Relaxed structures from a DFT study of interstitial H near the interface of SiO2 on the polar faces of 4H-SiC

They can include metastable forms and reference structures, such as a clean host or a free molecule. Learned potentials proposed many of the starting structures, and made any amorphous part.

A periodic cell (C91H9O63Si120, charge +1), relaxed in r2SCAN:
283
Lattice="11.0972 0 0 -0.4268 11.089 0 -0.8096 0.6209 25.9901" pbc="T T T"
C 4.053 4.634 0.504
C 4.928 1.634 0.639
C 3.168 7.626 0.624
C 7.958 1.037 0.729
C 0.963 5.296 0.733
C 6.15 6.858 0.695
C 0.248 8.197 0.661
C 8.274 9.013 0.697
C 2.32 10.571 0.744
C 10.857 0.096 0.753
C 1.881 2.38 0.751
C 10.011 3.044 0.778
C 7.024 3.882 0.769
C 9.16 6.055 0.802
C 5.301 9.81 0.773
Si 3.623 2.897 1.233
Si 2.752 5.848 1.18
Si 6.589 2.171 1.346
Si 5.73 5.123 1.294
Si 4.878 8.08 1.334
Si 1.939 8.851 1.341
Si 7.019 10.325 1.27
Si 1.467 0.666 1.382
Si 0.602 3.568 1.385
Si 8.723 4.302 1.387
Si 7.836 7.305 1.358
Si 9.895 9.567 1.415
Si 4.04 11.048 1.359
Si 9.623 1.369 1.497
Si -0.267 6.527 1.454
C 2.747 5.839 3.124
C 6.591 2.145 3.23
C 3.616 2.894 3.158
C 5.724 5.106 3.191
C 7.869 7.311 3.232
C 4.874 8.067 3.213
C 1.896 8.801 3.213
C 10.01 9.498 3.246
C 7.031 10.306 3.185
C 4.032 11.031 3.234
C 1.467 0.665 3.254
C 9.601 1.38 3.326
C 0.616 3.603 3.258
C 8.732 4.35 3.256
C -0.228 6.569 3.285
Si 5.306 3.382 3.846
Si 2.339 4.12 3.826
Si 4.447 6.335 3.829
Si 6.585 8.565 3.842
Si 6.167 0.426 3.865
Si 3.186 1.177 3.86
Si 0.209 1.892 3.925
Si 8.292 2.627 3.894
Si 10.44 4.831 3.897
Si 7.431 5.584 3.86
Si 1.497 7.065 3.852
Si 9.569 7.785 3.898
Si 3.608 9.303 3.865
Si 0.628 10.027 3.884
Si 8.715 10.752 3.901
C 5.31 3.376 5.742
C 2.341 4.121 5.733
C 7.439 5.59 5.745
C 4.451 6.339 5.727
C 1.49 7.071 5.741
C 6.587 8.561 5.735
C 6.168 0.412 5.752
C 3.182 1.169 5.757
C 0.199 1.893 5.793
C 8.295 2.626 5.768
C 10.44 4.846 5.768
C 9.581 7.803 5.769
C 3.602 9.299 5.754
C 0.619 10.025 5.769
C 8.725 10.747 5.773
Si 1.48 0.666 6.41
Si 9.578 1.392 6.393
Si 6.583 2.134 6.385
Si 3.611 2.889 6.394
Si 0.639 3.625 6.389
Si 8.724 4.356 6.381
Si 5.726 5.106 6.369
Si 2.76 5.84 6.388
Si -0.218 6.574 6.38
Si 7.86 7.322 6.372
Si 4.88 8.062 6.378
Si 1.905 8.793 6.396
Si 10.009 9.526 6.407
Si 7.011 10.272 6.402
Si 4.034 11.022 6.396
C 5.724 5.11 8.247
C -0.215 6.58 8.25
C 7.86 7.331 8.242
C 1.477 0.668 8.294
C 9.575 1.389 8.26
C 6.579 2.125 8.263
C 3.611 2.884 8.288
C 0.642 3.627 8.262
C 8.729 4.356 8.252
C 2.756 5.841 8.282
C 4.884 8.063 8.268
C 1.905 8.796 8.281
C 10.01 9.534 8.284
C 7.014 10.278 8.288
C 4.033 11.019 8.288
Si 6.99 3.857 8.849
Si 9.16 6.112 8.838
Si 7.872 0.917 8.926
Si 4.881 1.651 8.949
Si 1.908 2.4 8.935
Si 10.037 3.105 8.861
Si 4.031 4.607 8.928
Si 1.051 5.345 8.922
Si 6.162 6.83 8.9
Si 3.186 7.565 8.927
Si 0.196 8.299 8.912
Si 8.295 9.044 8.914
Si 5.307 9.783 8.931
Si 2.33 10.521 8.925
Si -0.666 11.265 8.919
C 10.049 3.095 10.719
C 6.983 3.849 10.697
C 9.16 6.12 10.684
C 7.876 0.922 10.833
C 1.905 2.409 10.837
C 4.035 4.61 10.832
C 1.049 5.343 10.828
C 6.164 6.83 10.794
C 3.191 7.568 10.829
C 0.191 8.296 10.799
C 8.294 9.045 10.806
C 5.308 9.784 10.832
C 2.325 10.524 10.81
C -0.67 11.274 10.807
C 4.878 1.65 10.874
Si 8.73 4.355 11.119
Si 1.47 0.675 11.424
Si 5.769 5.093 11.405
Si -0.26 6.561 11.414
Si 7.88 7.299 11.405
Si 1.894 8.799 11.434
Si 10.012 9.543 11.412
Si 9.585 1.426 11.467
Si 6.604 2.164 11.465
Si 3.599 2.901 11.513
Si 0.602 3.622 11.471
Si 2.762 5.844 11.47
Si 4.899 8.06 11.479
Si 7.018 10.28 11.455
Si 4.02 10.998 11.492
C 8.737 4.34 12.842
C 1.475 0.678 13.279
C 5.813 5.081 13.284
C -0.288 6.535 13.315
C 7.898 7.272 13.301
C 1.876 8.797 13.307
C 10.014 9.56 13.28
C 7.018 10.281 13.342
C 9.582 1.454 13.443
C 6.617 2.177 13.396
C 0.563 3.627 13.423
C 2.781 5.86 13.374
C 4.917 8.056 13.42
C 4.018 10.981 13.411
C 3.581 2.921 13.473
Si 7.634 5.439 13.818
Si 8.353 2.88 13.9
Si 10.193 4.794 13.871
Si 4.552 6.299 13.941
Si 1.418 7.074 13.915
Si 9.594 7.817 13.868
Si 0.616 10.046 13.904
Si 8.727 10.78 13.946
Si 6.166 0.429 13.98
Si 3.162 1.148 13.976
Si 0.224 1.875 14.009
Si 5.346 3.413 13.979
Si 6.66 8.528 13.983
Si 3.554 9.217 14.048
Si 2.245 4.196 14.06
C 8.716 4.408 15.167
H 1.258 7.148 15.362
O 9.536 7.953 15.499
O 6.049 0.437 15.596
O 2.959 1.03 15.608
O 5.508 3.623 15.611
O 4.788 6.163 15.571
O 6.986 8.571 15.616
O 0.671 10.216 15.551
O 8.732 10.528 15.579
O 0.429 1.663 15.67
O 1.993 4.48 15.677
O 3.324 8.943 15.666
Si 1.533 0.55 16.238
Si 8.485 9.018 16.15
H 8.696 4.45 16.253
Si 5.184 4.913 16.539
H 10.402 1.752 17.106
Si 2.398 5.133 17.115
O 2.441 6.749 17.113
Si 3.078 8.246 17.127
Si 6.218 0.753 17.157
O 7.443 1.793 17.318
O 3.879 4.567 17.429
O 6.276 5.282 17.667
O 8.757 8.976 17.718
O 4.883 1.458 17.766
O 4.541 8.181 17.799
O 1.228 11.513 17.84
O 6.081 10.412 17.878
O 10.012 1.535 17.965
O 2.09 9.108 18.08
O 1.499 4.581 18.344
Si 8.602 2.164 18.383
O 8.725 3.785 18.52
Si 5.58 9.07 18.644
O 8.956 6.495 18.704
Si 8.392 7.998 18.948
Si 1.481 10.332 18.948
O 6.78 8.07 19.056
Si 4.561 2.221 19.164
O 2.997 2.605 19.308
Si 5.885 5.046 19.264
O 5.495 3.489 19.433
Si 8.704 5.09 19.483
Si 1.884 3.706 19.666
H 4.834 5.94 19.738
O 0.064 10.03 19.659
O 8.151 1.468 19.778
O 4.856 9.556 19.993
O 7.233 5.242 20.143
O 0.531 3 20.217
O 2.505 10.673 20.182
O 4.973 1.168 20.314
O 9.046 8.6 20.288
O 9.804 4.884 20.645
Si 4.059 10.767 20.675
Si 10.086 9.712 20.816
O 2.428 4.665 20.894
Si 8.666 1.185 21.273
Si -0.521 3.617 21.296
O 9.249 11.004 21.324
O 9.515 2.493 21.739
O 1.058 6.726 21.77
O -0.239 9.053 22.089
O 7.354 0.946 22.221
Si 1.643 5.263 22.18
O 4.52 10.666 22.234
O 0.395 4.245 22.509
Si 0.183 7.66 22.752
Si 5.622 11.533 23.058
O 9.957 6.816 23.207
O 2.515 5.532 23.525
O 5.221 1.572 23.841
O 8.822 4.469 24.106
O 1.108 7.943 24.077
O 4.097 3.705 24.218
O 9.765 2.038 24.316
O 5.078 5.984 24.314
O 3.932 8.176 24.262
O 6.67 8.246 24.278
O 2.397 10.122 24.331
O 6.173 10.669 24.306
O -0.001 11.228 24.335
O 2.614 1.594 24.357
O 8.729 10.346 24.357
Si 9.581 5.885 24.463
Si 3.669 5.18 24.604
Si 4.072 2.21 24.742
Si 5.315 7.506 24.815
Si 2.445 8.566 24.757
Si 7.304 9.668 24.823
Si 1.505 11.327 24.887
Si 9.633 11.635 24.868
Si 8.789 3.126 25.04
O 7.447 2.133 25.323
O -0.105 5.693 25.293
O 8.544 6.78 25.351
H 0.992 3.013 25.645
H 6.244 4.491 25.665
H 4.461 10.444 25.67
H -0.096 8.327 25.765
H 9.906 9.309 25.873

A periodic cell (C91H9O63Si120, charge +1), relaxed in HSE06:
283
Lattice="11.0972 0 0 -0.4268 11.089 0 -0.8096 0.6209 25.9901" pbc="T T T"
H 2.58 6.905 0.026
C 4.069 4.627 0.528
C 3.153 7.72 0.534
C 7.963 1.051 0.733
C 4.943 1.632 0.663
C 6.164 6.858 0.695
C 8.272 9.037 0.706
C 10.852 0.117 0.777
C 1.884 2.391 0.783
C 10.012 3.053 0.807
C 7.038 3.892 0.785
C 0.971 5.295 0.762
C 9.195 6.07 0.815
C 0.175 8.29 0.804
C 5.293 9.806 0.784
C 2.317 10.589 0.754
Si 3.632 2.869 1.263
Si 5.755 5.127 1.311
Si 2.741 5.666 1.313
Si 4.909 8.068 1.329
Si 1.859 8.871 1.339
Si 7.033 10.328 1.28
Si 1.451 0.673 1.401
Si 6.604 2.178 1.367
Si 0.593 3.562 1.421
Si 8.74 4.323 1.406
Si 7.865 7.327 1.356
Si 9.974 9.507 1.389
Si 4.036 11.046 1.376
Si 9.629 1.364 1.511
Si -0.229 6.591 1.466
C 6.596 2.151 3.246
C 3.622 2.894 3.179
C 5.732 5.11 3.202
C 2.756 5.838 3.168
C 7.875 7.319 3.234
C 4.866 8.062 3.202
C 1.906 8.806 3.219
C 7.031 10.313 3.193
C 4.035 11.034 3.246
C 1.468 0.668 3.272
C 9.6 1.387 3.341
C 0.617 3.606 3.285
C 8.737 4.358 3.272
C -0.221 6.573 3.306
C 9.998 9.521 3.264
Si 4.467 6.338 3.848
Si 6.592 8.572 3.837
Si 6.172 0.429 3.872
Si 3.185 1.172 3.875
Si 0.205 1.889 3.941
Si 8.299 2.633 3.904
Si 5.315 3.384 3.86
Si 2.336 4.1 3.861
Si 10.442 4.843 3.913
Si 7.443 5.595 3.867
Si 1.487 7.083 3.87
Si 9.578 7.808 3.902
Si 3.605 9.308 3.869
Si 0.615 10.028 3.891
Si 8.723 10.75 3.91
C 5.313 3.38 5.75
C 2.344 4.122 5.749
C 7.442 5.595 5.75
C 4.455 6.343 5.734
C 6.586 8.564 5.73
C 6.169 0.416 5.756
C 3.184 1.171 5.766
C 0.2 1.894 5.804
C 8.297 2.631 5.777
C 10.443 4.849 5.78
C 1.496 7.075 5.751
C 9.583 7.807 5.775
C 3.607 9.301 5.756
C 0.622 10.027 5.776
C 8.723 10.753 5.783
Si 1.482 0.666 6.415
Si 9.577 1.393 6.397
Si 6.587 2.136 6.388
Si 3.616 2.888 6.403
Si 0.637 3.626 6.397
Si 8.727 4.36 6.385
Si 5.732 5.109 6.373
Si 2.764 5.845 6.396
Si -0.217 6.579 6.382
Si 7.862 7.328 6.37
Si 4.885 8.068 6.38
Si 1.909 8.799 6.4
Si 10.009 9.531 6.408
Si 7.014 10.277 6.403
Si 4.038 11.024 6.399
C 5.726 5.113 8.246
C -0.211 6.583 8.249
C 7.861 7.335 8.238
C 1.48 0.67 8.296
C 9.576 1.391 8.261
C 6.581 2.126 8.262
C 3.614 2.885 8.29
C 0.645 3.628 8.264
C 8.731 4.358 8.253
C 2.76 5.843 8.283
C 4.886 8.065 8.266
C 1.908 8.798 8.281
C 10.012 9.536 8.284
C 7.013 10.28 8.287
C 4.035 11.021 8.288
Si 6.991 3.858 8.843
Si 9.162 6.117 8.83
Si 7.874 0.918 8.923
Si 4.883 1.651 8.949
Si 1.91 2.401 8.934
Si 10.039 3.105 8.858
Si 4.034 4.609 8.926
Si 1.052 5.347 8.92
Si 6.164 6.833 8.895
Si 3.189 7.567 8.924
Si 0.198 8.302 8.908
Si 8.296 9.047 8.909
Si 5.309 9.785 8.929
Si 2.333 10.524 8.923
Si -0.664 11.267 8.916
C 10.052 3.094 10.712
C 6.982 3.848 10.687
C 9.162 6.122 10.673
C 7.877 0.923 10.826
C 1.908 2.411 10.832
C 4.038 4.61 10.825
C 1.052 5.343 10.821
C 6.165 6.831 10.785
C 3.193 7.569 10.822
C 0.194 8.296 10.791
C 8.295 9.046 10.797
C 5.309 9.785 10.826
C 2.327 10.525 10.805
C -0.669 11.275 10.8
C 4.879 1.651 10.869
Si 8.732 4.355 11.096
Si 1.471 0.676 11.412
Si 5.771 5.094 11.393
Si -0.258 6.562 11.401
Si 7.882 7.3 11.392
Si 1.896 8.8 11.423
Si 10.013 9.543 11.399
Si 7.02 10.281 11.444
Si 9.586 1.427 11.459
Si 6.605 2.165 11.456
Si 3.601 2.902 11.505
Si 0.603 3.622 11.463
Si 2.764 5.844 11.459
Si 4.901 8.061 11.469
Si 4.022 10.998 11.485
C 8.739 4.339 12.817
C 1.475 0.679 13.265
C 5.817 5.082 13.269
C -0.286 6.532 13.297
C 7.9 7.269 13.283
C 1.877 8.796 13.292
C 10.016 9.558 13.264
C 7.019 10.28 13.328
C 9.582 1.453 13.429
C 6.62 2.178 13.382
C 0.562 3.627 13.41
C 2.783 5.859 13.358
C 4.919 8.055 13.405
C 4.019 10.98 13.402
C 3.581 2.923 13.461
Si 10.192 4.793 13.846
Si 7.638 5.436 13.793
Si 9.595 7.814 13.847
Si 8.355 2.882 13.876
Si 4.554 6.298 13.923
Si 1.42 7.072 13.896
Si 0.617 10.046 13.884
Si 8.729 10.775 13.929
Si 6.168 0.43 13.966
Si 3.161 1.148 13.961
Si 0.223 1.874 13.994
Si 5.348 3.415 13.961
Si 2.244 4.197 14.044
Si 6.664 8.527 13.961
Si 3.554 9.215 14.034
C 8.719 4.407 15.133
H 1.26 7.143 15.343
O 4.79 6.161 15.55
O 9.539 7.945 15.475
O 0.67 10.216 15.527
O 6.058 0.445 15.581
O 2.952 1.031 15.588
O 5.509 3.629 15.59
O 6.993 8.562 15.589
O 3.321 8.938 15.648
O 8.735 10.514 15.558
O 0.425 1.658 15.652
O 1.987 4.485 15.658
Si 8.488 9.005 16.123
Si 1.529 0.547 16.213
H 8.702 4.448 16.217
Si 5.179 4.913 16.517
Si 6.214 0.752 17.143
H 10.394 1.76 17.094
Si 2.394 5.136 17.093
O 2.435 6.75 17.088
Si 3.07 8.245 17.108
O 7.445 1.778 17.321
O 3.873 4.57 17.403
O 4.883 1.465 17.746
O 6.262 5.275 17.654
O 8.749 8.951 17.691
O 4.527 8.187 17.789
O 1.226 11.5 17.813
O 6.061 10.41 17.861
O 10.012 1.55 17.955
O 2.076 9.098 18.06
O 1.504 4.593 18.331
Si 8.6 2.162 18.381
O 8.708 3.783 18.51
Si 5.57 9.07 18.63
O 8.94 6.484 18.708
Si 8.382 7.991 18.93
Si 1.474 10.325 18.925
O 6.773 8.075 19.041
Si 4.544 2.22 19.14
Si 5.864 5.042 19.246
O 2.98 2.6 19.276
O 5.465 3.491 19.422
Si 8.68 5.078 19.479
Si 1.879 3.706 19.646
O 0.058 10.035 19.638
H 4.817 5.943 19.718
O 8.162 1.47 19.78
O 4.854 9.555 19.981
O 7.207 5.233 20.131
O 0.52 3.013 20.192
O 2.501 10.657 20.157
O 4.95 1.167 20.288
O 9.044 8.597 20.261
O 9.769 4.86 20.648
Si 4.053 10.766 20.654
Si 10.082 9.704 20.792
O 2.436 4.64 20.884
Si 8.665 1.172 21.274
Si -0.529 3.604 21.283
O 9.236 10.983 21.31
O 9.533 2.465 21.741
O 1.093 6.704 21.761
O -0.224 9.035 22.046
O 7.344 0.947 22.213
Si 1.65 5.233 22.168
O 4.521 10.671 22.208
O 0.394 4.232 22.486
Si 0.245 7.672 22.73
Si 5.617 11.522 23.053
O 10.054 6.829 23.263
O 2.51 5.462 23.532
O 5.19 1.535 23.851
O 1.257 8.03 23.972
O 8.878 4.485 24.141
O 4.027 8.323 24.244
O 9.766 2.05 24.344
O 4.216 3.734 24.275
O 5.029 6.054 24.307
O 6.728 8.244 24.302
O 2.448 10.299 24.271
O 6.168 10.647 24.29
O 0.004 11.274 24.343
O 2.584 1.719 24.41
O 8.724 10.392 24.356
Si 9.643 5.895 24.502
Si 3.676 5.182 24.61
Si 2.537 8.752 24.624
Si 4.09 2.232 24.767
Si 5.351 7.55 24.817
Si 7.33 9.69 24.839
Si 1.493 11.427 24.905
Si 9.634 11.646 24.903
Si 8.804 3.136 25.068
O -0.041 5.705 25.338
O 7.448 2.158 25.351
O 8.598 6.773 25.382
H 0.991 3.028 25.68
H 6.256 4.498 25.681
H -0.673 8.865 25.701
H 4.476 10.459 25.682

A periodic cell (C91H9O63Si120, charge +1), relaxed in HSE06:
283
Lattice="11.0972 0 0 -0.4268 11.089 0 -0.8096 0.6209 25.9901" pbc="T T T"
C 4.062 4.636 0.505
C 4.938 1.649 0.648
C 3.169 7.618 0.633
C 7.967 1.053 0.729
C 0.969 5.3 0.726
C 6.17 6.854 0.695
C 8.267 9.03 0.705
C 5.25 9.802 0.692
C 10.853 0.112 0.773
C 1.888 2.383 0.767
C 10.017 3.052 0.799
C 7.041 3.891 0.776
C 9.19 6.07 0.806
C 0.186 8.29 0.806
C 2.326 10.566 0.777
Si 3.623 2.91 1.244
Si 2.748 5.843 1.184
Si 5.739 5.12 1.297
Si 4.881 8.031 1.334
Si 7.127 10.362 1.311
Si 1.459 0.668 1.397
Si 6.6 2.188 1.36
Si 0.609 3.582 1.398
Si 8.743 4.323 1.399
Si -0.222 6.583 1.445
Si 7.861 7.311 1.362
Si 1.897 8.817 1.359
Si 9.995 9.5 1.39
Si 4.015 11.102 1.386
Si 9.648 1.373 1.512
C 2.751 5.842 3.126
C 6.597 2.155 3.237
C 3.622 2.9 3.164
C 5.73 5.112 3.192
C 7.877 7.319 3.234
C 4.881 8.076 3.202
C 1.906 8.805 3.236
C 7.018 10.312 3.181
C 4.041 11.037 3.24
C 1.468 0.669 3.267
C 9.603 1.388 3.338
C 0.62 3.609 3.269
C 8.738 4.359 3.265
C -0.22 6.572 3.292
C 9.999 9.52 3.261
Si 5.309 3.391 3.85
Si 2.341 4.126 3.832
Si 4.447 6.337 3.826
Si 6.592 8.561 3.84
Si 6.168 0.442 3.873
Si 3.182 1.184 3.866
Si 0.213 1.898 3.933
Si 8.301 2.638 3.899
Si 10.447 4.845 3.9
Si 7.439 5.592 3.861
Si 1.498 7.07 3.859
Si 9.584 7.802 3.897
Si 3.605 9.305 3.868
Si 0.62 10.027 3.89
Si 8.734 10.753 3.906
C 5.314 3.381 5.741
C 2.345 4.125 5.734
C 7.442 5.596 5.743
C 4.455 6.346 5.721
C 1.495 7.073 5.746
C 6.59 8.567 5.728
C 6.171 0.418 5.751
C 3.186 1.172 5.758
C 0.202 1.897 5.797
C 8.297 2.633 5.77
C 10.444 4.849 5.771
C 9.585 7.807 5.769
C 3.61 9.305 5.753
C 0.621 10.029 5.775
C 8.72 10.753 5.775
Si 1.482 0.668 6.41
Si 9.579 1.396 6.39
Si 6.587 2.14 6.383
Si 3.614 2.894 6.392
Si 0.641 3.629 6.387
Si 8.729 4.362 6.378
Si 5.73 5.113 6.363
Si 2.764 5.844 6.387
Si -0.214 6.578 6.376
Si 7.865 7.327 6.365
Si 4.885 8.067 6.374
Si 1.908 8.797 6.393
Si 10.011 9.53 6.404
Si 7.014 10.277 6.401
Si 4.037 11.026 6.395
C 8.731 4.359 8.247
C 5.726 5.114 8.239
C -0.21 6.583 8.244
C 7.862 7.335 8.233
C 1.481 0.671 8.291
C 9.577 1.391 8.255
C 6.581 2.127 8.257
C 3.615 2.886 8.283
C 0.646 3.63 8.257
C 2.761 5.843 8.277
C 4.887 8.066 8.261
C 1.909 8.799 8.276
C 10.011 9.537 8.279
C 7.014 10.281 8.283
C 4.036 11.022 8.283
Si 6.992 3.859 8.837
Si 9.163 6.117 8.826
Si 7.875 0.919 8.919
Si 4.883 1.653 8.943
Si 1.911 2.403 8.928
Si 10.041 3.107 8.851
Si 4.034 4.609 8.92
Si 1.054 5.348 8.914
Si 6.164 6.833 8.89
Si 3.19 7.567 8.918
Si 0.199 8.302 8.903
Si 8.297 9.047 8.905
Si 5.309 9.785 8.924
Si 2.333 10.524 8.918
Si -0.663 11.268 8.911
C 10.053 3.094 10.706
C 6.983 3.848 10.682
C 9.162 6.122 10.668
C 7.878 0.924 10.822
C 1.908 2.411 10.827
C 4.039 4.61 10.82
C 1.052 5.343 10.816
C 6.166 6.831 10.781
C 3.193 7.568 10.817
C 0.194 8.296 10.787
C 8.295 9.047 10.794
C 5.309 9.785 10.822
C 2.328 10.525 10.801
C -0.668 11.276 10.796
C 4.88 1.651 10.865
Si 8.732 4.355 11.091
Si 1.472 0.677 11.409
Si 5.772 5.093 11.388
Si -0.257 6.561 11.397
Si 7.882 7.3 11.387
Si 1.897 8.8 11.419
Si 10.014 9.543 11.395
Si 7.02 10.281 11.441
Si 9.587 1.427 11.455
Si 6.606 2.165 11.452
Si 3.601 2.902 11.501
Si 0.603 3.622 11.458
Si 2.765 5.844 11.454
Si 4.901 8.06 11.465
Si 4.022 10.998 11.482
C 8.739 4.338 12.812
C 1.475 0.678 13.262
C 5.818 5.081 13.265
C -0.285 6.531 13.293
C 7.901 7.268 13.278
C 1.878 8.795 13.29
C 10.016 9.558 13.26
C 7.019 10.28 13.326
C 9.582 1.452 13.426
C 6.62 2.177 13.379
C 0.563 3.625 13.406
C 2.784 5.858 13.354
C 4.919 8.054 13.402
C 4.019 10.979 13.401
C 3.582 2.922 13.457
Si 10.193 4.792 13.842
Si 7.638 5.436 13.789
Si 9.596 7.813 13.842
Si 8.356 2.881 13.871
Si 4.555 6.297 13.92
Si 1.421 7.071 13.892
Si 0.618 10.046 13.882
Si 8.729 10.774 13.927
Si 6.168 0.43 13.966
Si 3.16 1.148 13.96
Si 0.223 1.872 13.993
Si 5.348 3.414 13.958
Si 2.245 4.196 14.04
Si 6.664 8.525 13.957
Si 3.555 9.213 14.033
C 8.72 4.406 15.128
H 1.263 7.141 15.339
O 4.791 6.158 15.547
O 9.539 7.943 15.47
O 0.672 10.214 15.525
O 6.057 0.449 15.582
O 2.95 1.031 15.588
O 5.51 3.627 15.587
O 6.992 8.56 15.585
O 3.326 8.933 15.649
O 8.735 10.511 15.556
O 0.422 1.654 15.652
O 1.989 4.484 15.654
Si 8.487 9.001 16.12
Si 1.527 0.544 16.214
H 8.703 4.447 16.213
Si 5.179 4.91 16.515
Si 6.208 0.746 17.148
H 10.384 1.744 17.116
Si 2.395 5.132 17.091
O 2.436 6.746 17.087
Si 3.069 8.242 17.109
O 7.435 1.774 17.336
O 3.873 4.566 17.4
O 6.262 5.272 17.652
O 8.748 8.942 17.687
O 4.876 1.449 17.76
O 4.519 8.189 17.805
O 1.223 11.496 17.815
O 6.059 10.402 17.861
O 9.998 1.53 17.974
O 2.07 9.095 18.057
O 1.503 4.585 18.326
Si 8.589 2.154 18.396
O 8.707 3.774 18.518
Si 5.571 9.068 18.64
O 8.941 6.477 18.711
Si 8.382 7.984 18.928
Si 1.476 10.32 18.927
O 6.773 8.068 19.041
Si 4.544 2.216 19.15
Si 5.864 5.037 19.244
O 2.982 2.602 19.288
O 5.471 3.484 19.419
Si 8.68 5.072 19.486
Si 1.878 3.709 19.648
H 4.814 5.934 19.716
O 0.067 10.027 19.652
O 8.145 1.469 19.8
O 4.875 9.561 20
O 7.206 5.229 20.132
O 0.521 3.012 20.194
O 2.512 10.651 20.155
O 4.95 1.17 20.309
O 9.042 8.596 20.256
O 9.768 4.852 20.655
Si 4.056 10.764 20.666
Si 10.083 9.694 20.798
O 2.428 4.657 20.877
Si 8.671 1.164 21.284
Si -0.524 3.6 21.29
O 9.242 10.978 21.31
O 9.537 2.458 21.748
O 1.053 6.703 21.76
O -0.249 9.024 22.064
O 7.362 0.912 22.247
Si 1.645 5.247 22.167
O 4.515 10.675 22.231
O 0.404 4.225 22.49
Si 0.185 7.643 22.743
Si 5.616 11.524 23.067
O 9.97 6.8 23.219
O 2.522 5.511 23.511
O 5.222 1.555 23.869
O 1.136 7.95 24.033
O 8.834 4.463 24.129
O 4.107 3.703 24.22
O 9.782 2.037 24.34
O 5.075 5.988 24.311
O 3.938 8.185 24.289
O 6.678 8.252 24.282
O 8.696 10.392 24.343
O 2.618 1.582 24.381
O 2.427 10.125 24.41
O 6.127 10.65 24.352
O 0.001 11.216 24.356
Si 9.594 5.883 24.483
Si 3.67 5.178 24.601
Si 4.067 2.216 24.751
Si 5.324 7.504 24.816
Si 2.433 8.541 24.77
Si 7.322 9.667 24.834
Si 1.492 11.328 24.926
Si 9.636 11.63 24.9
Si 8.815 3.124 25.064
O -0.098 5.676 25.307
O 7.47 2.122 25.355
O 8.552 6.768 25.366
H 0.993 3.015 25.664
H 6.261 4.5 25.672
H -0.641 8.864 25.703
H 3.818 10.357 25.753
H 5.153 10.613 25.803
